Relaxed surfaces of OTi4Cu15 (P-3)

Miller indices refer to the conventional cell with roughly a = 5.1 Å, c = 21.5 Å. A slab's termination, or an adsorbate's site, needn't be the most stable one. Unless it was free, the lattice is the bulk crystal's, which may come from another functional.

A (0001) slab (30 Cu, 2 O and 8 Ti atoms, net moment 0.1 μB), relaxed in r2SCAN with the first 20 atoms held:
40
Lattice="5.1315 0 0 -2.5658 4.444 0 0 0 34.0541" pbc="T T F"
Cu 0 0 13.485
Cu 2.559 0.007 13.48
Cu 1.292 2.225 13.48
Cu 3.846 2.213 13.48
Cu 0.029 1.5 15.519
Cu -1.281 3.669 15.519
Cu 1.253 3.719 15.519
Cu 2.566 1.481 15.594
Ti 0 0 17.658
Cu -1.218 2.134 17.666
Cu 1.326 2.322 17.666
Cu -0.109 4.432 17.666
Ti 3.466 0.003 19.936
Ti 0.835 1.441 19.936
Ti 3.396 3 19.936
O 2.566 1.481 21.112
O 0 2.963 21.111
Ti -0.83 1.444 22.287
Ti 1.731 3.003 22.287
Ti -0.9 4.441 22.287
Cu 0 0 7.401
Cu 2.566 0 7.395
Cu -1.283 2.222 7.395
Cu 1.283 2.222 7.395
Cu 0.001 1.483 9.409
Cu 2.566 1.481 9.409
Cu -1.282 3.702 9.409
Cu 1.281 3.703 9.409
Cu 1.281 0.741 11.442
Cu 3.85 0.739 11.442
Cu 0 2.963 11.447
Cu 2.567 2.965 11.442
Cu 2.679 0.016 24.526
Cu 1.24 2.116 24.526
Cu 3.779 2.312 24.526
Ti 0 0 24.611
Cu 0 2.963 26.532
Cu 1.298 0.721 26.687
Cu 3.858 0.764 26.687
Cu 2.541 2.96 26.687
